Relaxed structures from a DFT study of Ru(CO)3 adsorbed on Ru(10-11)

They can include metastable forms and reference structures, such as a clean host or a free molecule. Learned potentials proposed many of the starting structures, and made any amorphous part.

A slab (C3O3Ru57), relaxed in rev-vdW-DF2 with the first 28 atoms held:
63
Lattice="9.7555 0 0 -4.8777 9.4871 0 0 0 25" pbc="T T F"
Ru 3.493 0 6
Ru 8.371 1.355 6
Ru 3.493 2.711 6
Ru -1.385 4.066 6
Ru 3.493 5.421 6
Ru -1.385 6.777 6
Ru 3.493 8.132 6
Ru 0.866 0 6.343
Ru 5.743 1.355 6.343
Ru 0.866 2.711 6.343
Ru 5.744 4.066 6.343
Ru 0.866 5.421 6.343
Ru 5.744 6.777 6.343
Ru 0.866 8.132 6.343
Ru 7.241 0 8.058
Ru 2.363 1.355 8.058
Ru 7.241 2.711 8.058
Ru 2.363 4.066 8.058
Ru -2.515 5.421 8.058
Ru 2.363 6.777 8.058
Ru -2.515 8.132 8.058
Ru 4.614 0 8.401
Ru -0.264 1.355 8.401
Ru 4.614 2.711 8.401
Ru -0.264 4.066 8.401
Ru 4.614 5.421 8.401
Ru -0.264 6.777 8.401
Ru 4.614 8.132 8.401
Ru 1.241 0.021 10.141
Ru 1.23 2.718 10.122
Ru 1.214 5.409 10.111
Ru 6.121 6.792 10.104
Ru 1.221 8.142 10.139
Ru 6.091 1.362 10.163
Ru 6.111 4.06 10.151
Ru 8.345 0 10.463
Ru 3.478 1.376 10.508
Ru 8.352 2.695 10.504
Ru 3.467 4.065 10.479
Ru -1.406 5.409 10.467
Ru 3.473 6.773 10.481
Ru -1.402 8.15 10.465
Ru 0.146 4.08 12.129
Ru 0.076 6.779 12.114
Ru 0.153 9.468 12.144
Ru 0.169 1.334 12.199
Ru 5.025 2.708 12.196
Ru 5.032 5.421 12.187
Ru 5.022 8.14 12.176
Ru 7.268 4.068 12.434
Ru -2.533 6.784 12.428
Ru -2.495 9.459 12.432
Ru 7.268 1.357 12.502
Ru 2.34 2.696 12.52
Ru 2.324 5.44 12.471
Ru 2.351 8.127 12.482
C 3.762 9.438 13.438
C 3.813 4.754 13.672
O 3.807 3.487 14.012
Ru 3.732 6.733 14.233
O 3.929 9.025 14.623
C 2.486 6.482 15.626
O 1.655 6.299 16.407

A slab (C3O3Ru57), relaxed in rev-vdW-DF2 with the first 28 atoms held:
63
Lattice="9.7555 0 0 -4.8777 9.4871 0 0 0 25" pbc="T T F"
Ru 3.493 0 6
Ru 8.371 1.355 6
Ru 3.493 2.711 6
Ru -1.385 4.066 6
Ru 3.493 5.421 6
Ru -1.385 6.777 6
Ru 3.493 8.132 6
Ru 0.866 0 6.343
Ru 5.743 1.355 6.343
Ru 0.866 2.711 6.343
Ru 5.744 4.066 6.343
Ru 0.866 5.421 6.343
Ru 5.744 6.777 6.343
Ru 0.866 8.132 6.343
Ru 7.241 0 8.058
Ru 2.363 1.355 8.058
Ru 7.241 2.711 8.058
Ru 2.363 4.066 8.058
Ru -2.515 5.421 8.058
Ru 2.363 6.777 8.058
Ru -2.515 8.132 8.058
Ru 4.614 0 8.401
Ru -0.264 1.355 8.401
Ru 4.614 2.711 8.401
Ru -0.264 4.066 8.401
Ru 4.614 5.421 8.401
Ru -0.264 6.777 8.401
Ru 4.614 8.132 8.401
Ru 1.236 0.008 10.142
Ru 6.105 1.363 10.137
Ru 1.214 2.714 10.146
Ru 6.094 4.077 10.148
Ru 1.23 5.429 10.136
Ru 6.112 6.784 10.143
Ru 1.227 8.139 10.176
Ru 8.347 0.002 10.486
Ru 3.48 1.352 10.49
Ru 8.35 2.719 10.483
Ru 3.475 4.069 10.482
Ru -1.396 5.438 10.49
Ru 3.47 6.787 10.486
Ru -1.383 8.136 10.512
Ru 0.115 1.363 12.142
Ru 5.003 2.721 12.144
Ru 0.126 4.069 12.142
Ru 4.993 5.422 12.142
Ru 5.048 8.138 12.141
Ru 0.146 6.792 12.213
Ru 0.146 9.483 12.211
Ru 7.229 1.402 12.415
Ru 2.333 2.724 12.414
Ru 7.213 4.062 12.416
Ru 2.353 5.387 12.414
Ru 2.316 0.105 12.459
Ru -2.563 6.684 12.458
Ru 2.479 8.137 12.488
C 0.686 8.14 13.941
Ru -1.252 8.136 14.159
O 1.789 8.137 14.524
C 3.19 0.031 15.409
C -1.649 6.746 15.414
O 2.947 0.849 16.186
O -1.871 5.922 16.192

A slab (C3O3Ru57), relaxed in rev-vdW-DF2 with the first 28 atoms held:
63
Lattice="9.7555 0 0 -4.8777 9.4871 0 0 0 25" pbc="T T F"
Ru 3.493 0 6
Ru 8.371 1.355 6
Ru 3.493 2.711 6
Ru -1.385 4.066 6
Ru 3.493 5.421 6
Ru -1.385 6.777 6
Ru 3.493 8.132 6
Ru 0.866 0 6.343
Ru 5.743 1.355 6.343
Ru 0.866 2.711 6.343
Ru 5.744 4.066 6.343
Ru 0.866 5.421 6.343
Ru 5.744 6.777 6.343
Ru 0.866 8.132 6.343
Ru 7.241 0 8.058
Ru 2.363 1.355 8.058
Ru 7.241 2.711 8.058
Ru 2.363 4.066 8.058
Ru -2.515 5.421 8.058
Ru 2.363 6.777 8.058
Ru -2.515 8.132 8.058
Ru 4.614 0 8.401
Ru -0.264 1.355 8.401
Ru 4.614 2.711 8.401
Ru -0.264 4.066 8.401
Ru 4.614 5.421 8.401
Ru -0.264 6.777 8.401
Ru 4.614 8.132 8.401
Ru 1.232 0.006 10.148
Ru 6.082 1.357 10.116
Ru 1.246 2.699 10.13
Ru 6.104 4.072 10.131
Ru 1.25 5.449 10.147
Ru 1.227 8.149 10.149
Ru 6.089 6.786 10.156
Ru 8.352 0.019 10.524
Ru 3.484 1.354 10.489
Ru 8.331 2.681 10.47
Ru 3.482 4.078 10.479
Ru -1.405 5.436 10.473
Ru 3.473 6.798 10.473
Ru -1.4 8.129 10.493
Ru 5.019 2.719 12.132
Ru 0.119 4.076 12.055
Ru 5.011 5.425 12.137
Ru 5.017 8.12 12.148
Ru 5.029 0.022 12.15
Ru 0.148 1.385 12.205
Ru 0.136 6.758 12.199
Ru 2.386 2.677 12.421
Ru -2.543 6.776 12.421
Ru 2.348 8.146 12.434
Ru -2.517 9.482 12.428
Ru 7.257 1.357 12.55
Ru 7.204 4.121 12.496
Ru 2.367 5.401 12.508
C 0.652 5.148 13.672
C 8.504 1.076 14.165
Ru -1.024 3.067 14.223
O 0.236 4.82 14.799
O 8.724 0.193 14.944
C 7.403 3.372 15.548
O 6.537 3.517 16.297

A slab (C3O3Ru57), relaxed in rev-vdW-DF2 with the first 28 atoms held:
63
Lattice="9.7555 0 0 -4.8777 9.4871 0 0 0 25" pbc="T T F"
Ru 3.493 0 6
Ru 8.371 1.355 6
Ru 3.493 2.711 6
Ru -1.385 4.066 6
Ru 3.493 5.421 6
Ru -1.385 6.777 6
Ru 3.493 8.132 6
Ru 0.866 0 6.343
Ru 5.743 1.355 6.343
Ru 0.866 2.711 6.343
Ru 5.744 4.066 6.343
Ru 0.866 5.421 6.343
Ru 5.744 6.777 6.343
Ru 0.866 8.132 6.343
Ru 7.241 0 8.058
Ru 2.363 1.355 8.058
Ru 7.241 2.711 8.058
Ru 2.363 4.066 8.058
Ru -2.515 5.421 8.058
Ru 2.363 6.777 8.058
Ru -2.515 8.132 8.058
Ru 4.614 0 8.401
Ru -0.264 1.355 8.401
Ru 4.614 2.711 8.401
Ru -0.264 4.066 8.401
Ru 4.614 5.421 8.401
Ru -0.264 6.777 8.401
Ru 4.614 8.132 8.401
Ru 1.219 0.012 10.125
Ru 6.116 1.38 10.143
Ru 1.223 2.718 10.145
Ru 6.099 4.07 10.145
Ru 1.237 5.413 10.141
Ru 6.1 6.775 10.127
Ru 1.243 8.138 10.099
Ru 8.35 0.017 10.466
Ru 3.46 1.365 10.477
Ru -1.401 2.732 10.505
Ru 3.477 4.055 10.506
Ru -1.417 5.417 10.478
Ru 3.475 6.767 10.467
Ru -1.408 8.136 10.476
Ru 0.167 1.335 12.135
Ru 5.042 5.452 12.135
Ru 4.961 8.135 12.115
Ru 5.042 0.016 12.185
Ru 5.063 2.726 12.191
Ru 0.184 4.062 12.192
Ru 0.162 6.773 12.188
Ru 7.277 1.336 12.435
Ru 2.397 5.446 12.431
Ru 2.358 8.137 12.436
Ru 2.366 2.732 12.527
Ru 7.242 4.052 12.524
Ru -2.531 6.798 12.507
Ru -2.534 9.479 12.505
C 3.835 0.731 13.675
C -1.04 6.048 13.671
O 3.837 2.008 13.977
O -1.035 4.772 13.976
Ru -1.049 8.139 14.15
C -2.112 8.139 15.722
O -2.797 8.139 16.652

A slab (C3O3Ru57), relaxed in rev-vdW-DF2 with the first 28 atoms held:
63
Lattice="9.7555 0 0 -4.8777 9.4871 0 0 0 25" pbc="T T F"
Ru 3.493 0 6
Ru 8.371 1.355 6
Ru 3.493 2.711 6
Ru -1.385 4.066 6
Ru 3.493 5.421 6
Ru -1.385 6.777 6
Ru 3.493 8.132 6
Ru 0.866 0 6.343
Ru 5.743 1.355 6.343
Ru 0.866 2.711 6.343
Ru 5.744 4.066 6.343
Ru 0.866 5.421 6.343
Ru 5.744 6.777 6.343
Ru 0.866 8.132 6.343
Ru 7.241 0 8.058
Ru 2.363 1.355 8.058
Ru 7.241 2.711 8.058
Ru 2.363 4.066 8.058
Ru -2.515 5.421 8.058
Ru 2.363 6.777 8.058
Ru -2.515 8.132 8.058
Ru 4.614 0 8.401
Ru -0.264 1.355 8.401
Ru 4.614 2.711 8.401
Ru -0.264 4.066 8.401
Ru 4.614 5.421 8.401
Ru -0.264 6.777 8.401
Ru 4.614 8.132 8.401
Ru 6.125 4.069 10.123
Ru 1.219 5.436 10.137
Ru 1.229 8.133 10.141
Ru 1.24 0.024 10.158
Ru 6.091 1.358 10.152
Ru 1.227 2.72 10.158
Ru 6.117 6.764 10.162
Ru 8.345 0.007 10.475
Ru 3.48 1.377 10.469
Ru 8.355 2.708 10.484
Ru 3.471 4.083 10.501
Ru -1.372 5.409 10.455
Ru 3.469 6.763 10.469
Ru -1.394 8.144 10.5
Ru 5.014 0.009 12.148
Ru 0.125 1.381 12.143
Ru 5.017 2.71 12.134
Ru 0.123 4.077 12.145
Ru 0.147 6.78 12.138
Ru 5.002 8.126 12.102
Ru 5.022 5.418 12.171
Ru 7.227 1.362 12.419
Ru 2.342 2.691 12.435
Ru 7.218 4.074 12.416
Ru 2.337 0.013 12.527
Ru 2.389 5.407 12.54
Ru -2.501 6.758 12.484
Ru 2.351 8.196 12.492
C -3.507 8.129 13.744
Ru 3.861 7.007 14.221
C 2.754 5.241 14.464
O -4.017 7.912 14.867
C 2.782 7.973 15.43
O 2.723 4.669 15.499
O 2.083 8.555 16.145
